Relaxed surfaces of ScB12 (Fm-3m)

Miller indices refer to the conventional cell with roughly a = 7.4 Å. A slab's termination, or an adsorbate's site, needn't be the most stable one. Unless it was free, the lattice is the bulk crystal's, which may come from another functional.

A (110) slab (48 B and 4 Sc atoms), relaxed in r2SCAN with the first 18 atoms held:
52
Lattice="5.2326 0 0 0 7.4 0 0 0 24.5209" pbc="T T F"
B 1.73 1.253 10.952
B 3.502 1.253 10.952
B 0 3.7 10.994
B 1.73 6.147 10.952
B 3.502 6.147 10.952
B 0.844 0 11.838
B 4.388 0 11.838
Sc 2.616 3.7 11.838
B 1.73 1.253 12.724
B 3.502 1.253 12.724
B 0 3.7 12.683
B 1.73 6.147 12.724
B 3.502 6.147 12.724
B 2.616 0 13.61
B 0.886 2.447 13.569
B 4.347 2.447 13.569
B 0.886 4.953 13.569
B 4.347 4.953 13.569
B 1.787 1.008 7.595
B 3.445 1.008 7.595
B 1.787 6.392 7.595
B 3.445 6.392 7.595
B 0 3.7 7.894
B 0.881 2.28 8.214
B 4.352 2.28 8.214
B 0.881 5.121 8.214
B 4.352 5.121 8.214
B 2.616 0 8.629
B 1.744 3.7 8.888
B 3.489 3.7 8.888
Sc 0 0 9.201
B 0.914 2.493 10.063
B 4.318 2.493 10.063
B 0.914 4.907 10.063
B 4.318 4.907 10.063
B 2.616 0 10.208
Sc 0 0 14.265
B 1.78 3.7 14.373
B 3.452 3.7 14.373
B 2.616 0 15.353
B 0.891 2.532 15.377
B 4.342 2.532 15.377
B 0.891 4.868 15.377
B 4.342 4.868 15.377
B 1.801 1.35 16.24
B 3.432 1.35 16.24
B 1.801 6.05 16.24
B 3.432 6.05 16.24
B 0 3.7 16.252
B 0.843 0 16.59
B 4.39 0 16.59
Sc 2.616 3.7 16.747

A (100) slab (36 B and 3 Sc atoms), relaxed in r2SCAN with the first 13 atoms held:
39
Lattice="5.2326 0 0 0 5.2326 0 0 0 24.7471" pbc="T T F"
B 0.886 0.886 11.15
B 4.347 0.886 11.15
B 0.886 4.347 11.15
B 4.347 4.347 11.15
B 1.73 1.73 12.344
B 3.502 1.73 12.344
B 1.73 3.502 12.344
B 3.502 3.502 12.344
Sc 0 0 13.597
B 2.616 0.844 13.597
B 0.844 2.616 13.597
B 4.388 2.616 13.597
B 2.616 4.388 13.597
B 3.6 1.632 7.665
B 2.029 2.029 7.655
B 3.203 3.203 7.661
B 1.632 3.6 7.665
B 4.578 0.655 8.478
B 0.655 4.578 8.478
B 1.029 1.029 8.649
B 4.203 4.203 8.657
B 3.472 0.022 9.873
B 5.218 1.759 9.872
B 0.022 3.472 9.873
B 1.759 5.218 9.872
Sc 2.618 2.618 10.144
B 1.695 1.695 14.798
B 3.48 1.725 14.872
B 1.725 3.48 14.872
B 3.499 3.499 14.882
B 0.812 0.812 15.925
B 4.302 0.911 16.173
B 0.911 4.302 16.173
B 4.227 4.227 16.264
Sc 2.561 2.561 17.031
B 3.19 0.067 17.122
B 0.067 3.19 17.122
B 1.533 0.273 17.398
B 0.273 1.533 17.398
